Relaxed structures: Fm-3m Ir(110) on P6/mmm YSi2(10-10)

3 cells of Ir(110) on 2 of YSi2(10-10), with [001] along [0001]; the film is strained by +3.7% and +0.0% in the plane and −0.9% along its normal. The learned potential PET-MAD placed the film on the substrate, for up to three pairs of terminations. DFT then relaxed up to 6 Å on each side of the interface, with the rest of the substrate held and the rest of the film rigid, and the same atoms of each slab alone.

The interface (Ir27Si16Y8), relaxed in r2SCAN+rVV10:
51
Lattice="3.9753 0 0 0 8.1334 0 0 0 38.4" pbc="T T F"
Si 1.988 4.065 6.807
Si 1.988 8.131 6.807
Y 0.001 2.034 7.891
Y 0.001 6.101 7.891
Si 1.989 4.065 9.084
Si 1.989 8.132 9.084
Si 1.989 2.03 10.285
Si 1.989 6.096 10.285
Y 3.974 4.066 11.487
Y 3.974 8.132 11.487
Si 1.988 2.033 12.601
Si 1.988 6.1 12.601
Si 1.988 0 13.775
Si 1.988 4.067 13.775
Y 0.005 2.005 14.899
Y 0.005 6.128 14.899
Si 2.002 4.066 16.068
Si 1.969 8.132 16.12
Si 1.981 2.008 17.41
Si 1.981 6.121 17.41
Y 0.005 4.064 18.235
Y 3.96 8.131 18.402
Si 1.914 2.175 19.958
Si 1.914 5.953 19.957
Ir 3.877 1.39 20.947
Ir 3.264 4.064 20.857
Ir 3.877 6.739 20.947
Ir 1.77 8.131 22.368
Ir 1.679 2.714 22.45
Ir 1.678 5.414 22.45
Ir 3.717 1.346 23.69
Ir 3.676 4.064 23.679
Ir 3.716 6.782 23.69
Ir 1.708 8.131 25.037
Ir 1.723 2.704 25.075
Ir 1.722 5.424 25.075
Ir 3.706 1.353 26.402
Ir 3.706 4.064 26.402
Ir 3.706 6.775 26.402
Ir 1.719 2.709 27.716
Ir 1.719 5.42 27.716
Ir 1.719 8.131 27.716
Ir 3.708 1.353 29.077
Ir 3.708 4.064 29.077
Ir 3.708 6.775 29.077
Ir 1.722 2.709 30.485
Ir 1.722 5.42 30.485
Ir 1.722 8.132 30.485
Ir 3.711 1.356 31.63
Ir 3.711 4.067 31.63
Ir 3.711 6.778 31.63

The strained slab of Fm-3m Ir(110) alone (Ir27), relaxed in r2SCAN+rVV10:
27
Lattice="3.9753 0 0 0 8.1334 0 0 0 24" pbc="T T F"
Ir 3.699 1.351 6.785
Ir 3.699 4.062 6.785
Ir 3.699 6.774 6.785
Ir 1.711 2.707 7.936
Ir 1.711 5.418 7.936
Ir 1.711 8.129 7.936
Ir 3.699 1.351 9.337
Ir 3.699 4.062 9.337
Ir 3.699 6.774 9.337
Ir 1.712 2.707 10.659
Ir 1.712 5.418 10.659
Ir 1.712 8.129 10.659
Ir 3.699 1.352 12.005
Ir 3.699 4.063 12.005
Ir 3.699 6.774 12.005
Ir 1.712 2.708 13.319
Ir 1.712 5.419 13.319
Ir 1.712 8.13 13.319
Ir 3.701 1.351 14.68
Ir 3.701 4.062 14.68
Ir 3.701 6.774 14.68
Ir 1.716 2.708 16.088
Ir 1.716 5.419 16.088
Ir 1.716 8.13 16.088
Ir 3.704 1.354 17.233
Ir 3.704 4.066 17.233
Ir 3.704 6.777 17.233
